Relaxed surfaces of NiO2MgLi3F3 (P2/m)

Miller indices refer to the conventional cell with roughly a = 6.5 Å, b = 4.1 Å, c = 6.5 Å, beta = 90.2°. A slab's termination, or an adsorbate's site, needn't be the most stable one. Unless it was free, the lattice is the bulk crystal's, which may come from another functional.

A (100) slab (24 F, 24 Li, 8 Mg, 8 Ni and 16 O atoms), relaxed in r2SCAN with the first 32 atoms held:
80
Lattice="7.6841 0 0 -3.361 6.9101 0 0 0 26.6824" pbc="T T F"
O 6.542 0.714 11.078
Mg -0.012 2.411 11.06
O 1.02 4.169 11.078
Mg 2.149 5.866 11.06
Ni 2.683 3.129 11.69
Ni -2.839 6.584 11.69
O 1.623 1.388 11.761
O 3.784 4.844 11.761
Li 3.167 0.423 12.484
F 4.357 2.082 12.475
Li 5.328 3.878 12.484
F -1.166 5.537 12.475
Li 5.972 1.071 12.959
F -0.641 2.804 12.986
Li 0.45 4.526 12.959
F 1.521 6.26 12.986
F 7.678 0.004 13.696
Li 1.075 1.731 13.696
F 2.156 3.459 13.696
Li 3.236 5.186 13.696
F 2.79 0.658 14.407
Li 3.861 2.392 14.434
F 4.952 4.113 14.407
Li -1.661 5.847 14.434
F 5.477 1.381 14.917
Li -1.017 3.04 14.909
F -0.046 4.836 14.917
Li 1.145 6.495 14.909
O 0.527 2.074 15.632
O 2.688 5.529 15.632
Ni 7.15 0.334 15.703
Ni 1.628 3.789 15.703
F 2.364 3.328 7.165
F -3.158 6.783 7.165
Li 1.271 1.608 7.334
Li 3.433 5.063 7.334
F 2.826 0.636 7.919
F 4.988 4.091 7.919
Li 3.861 2.392 7.971
Li -1.662 5.847 7.971
F 5.455 1.395 8.437
F -0.068 4.85 8.437
Li -1.084 3.082 8.5
Li 1.078 6.537 8.5
Ni 7.156 0.33 9.11
O 0.524 2.076 9.063
Ni 1.633 3.785 9.11
O 2.685 5.531 9.063
Mg 2.166 1.048 9.828
O 3.288 2.75 9.803
Mg 4.328 4.503 9.828
O -2.234 6.205 9.803
F 3.841 0.001 10.44
Li 4.93 1.723 10.425
F -1.681 3.456 10.44
Li -0.593 5.178 10.425
Mg 2.163 1.05 16.311
O 3.291 2.748 16.291
Mg 4.325 4.505 16.311
O -2.232 6.204 16.291
Li 4.926 1.726 16.91
F -1.672 3.45 16.906
Li -0.597 5.181 16.91
F 0.49 6.905 16.906
O 6.566 0.7 17.65
Mg 0.006 2.4 17.665
O 1.043 4.155 17.65
Mg 2.168 5.855 17.665
Ni 2.708 3.113 18.19
Ni -2.814 6.568 18.19
O 1.651 1.371 18.259
O 3.813 4.826 18.259
Li 3.164 0.424 18.936
F 4.315 2.108 18.94
Li 5.326 3.879 18.936
F -1.207 5.563 18.94
Li 5.822 1.165 19.366
Li 0.3 4.62 19.366
F -0.792 2.899 19.466
F 1.37 6.354 19.466

A (001) slab (24 F, 24 Li, 8 Mg, 8 Ni and 16 O atoms), relaxed in r2SCAN with the first 32 atoms held:
80
Lattice="7.7029 0 0 3.3902 6.9167 0 0 0 26.6873" pbc="T T F"
Ni 1.066 0.665 11.038
Ni 6.613 4.123 11.038
O 7.751 2.432 11.062
O 5.595 5.89 11.062
Mg 6.084 1.392 11.701
Mg 3.928 4.851 11.701
O 4.99 3.112 11.759
O 10.537 6.57 11.759
F 4.449 0.373 12.441
Li 3.394 2.116 12.43
F 2.293 3.831 12.441
Li 8.94 5.574 12.43
Li 8.363 2.813 12.884
Li 6.207 6.272 12.884
F 1.732 1.08 13.013
F 7.278 4.538 13.013
F 6.619 1.725 13.674
Li 5.541 3.455 13.674
F 4.462 5.184 13.674
Li 11.087 6.913 13.674
F 3.803 2.371 14.336
F 9.349 5.83 14.336
Li 4.874 0.638 14.465
Li 2.718 4.096 14.465
Li 2.141 1.335 14.919
F 8.788 3.078 14.907
Li 7.687 4.793 14.919
F 6.632 6.537 14.907
O 0.544 0.339 15.59
Mg 7.153 2.059 15.647
O 6.091 3.798 15.59
Mg 4.997 5.517 15.647
F 6.428 1.607 7.211
F 4.272 5.065 7.211
Li 5.3 3.305 7.327
Li 10.847 6.763 7.327
F 3.752 2.34 7.839
F 9.299 5.798 7.839
Li 4.892 0.649 8.006
Li 2.736 4.107 8.006
Li 2.209 1.377 8.544
F 8.824 3.101 8.461
Li 7.756 4.836 8.544
F 6.668 6.559 8.461
O 0.558 0.348 9.041
O 6.104 3.806 9.041
Mg 7.165 2.066 9.073
Mg 5.009 5.525 9.073
O 5.493 1.024 9.801
Ni 4.475 2.79 9.814
O 3.337 4.482 9.801
Ni 10.021 6.248 9.814
F 2.773 1.729 10.444
Li 9.387 3.452 10.422
F 8.32 5.188 10.444
Li 7.231 6.91 10.422
O 5.48 1.016 16.254
Ni 4.467 2.785 16.293
O 3.324 4.474 16.254
Ni 10.014 6.244 16.293
F 2.751 1.715 16.891
Li 9.386 3.451 16.881
F 8.297 5.173 16.891
Li 7.229 6.909 16.881
Ni 1.047 0.653 17.613
O 7.718 2.411 17.622
Ni 6.594 4.111 17.613
O 5.561 5.869 17.622
Mg 6.04 1.365 18.155
Mg 3.884 4.823 18.155
O 4.962 3.094 18.254
O 10.508 6.552 18.254
Li 3.386 2.111 18.843
Li 8.933 5.57 18.843
F 4.478 0.391 18.904
F 2.322 3.849 18.904
Li 8.494 2.895 19.302
Li 6.338 6.353 19.302
F 1.869 1.165 19.486
F 7.415 4.623 19.486
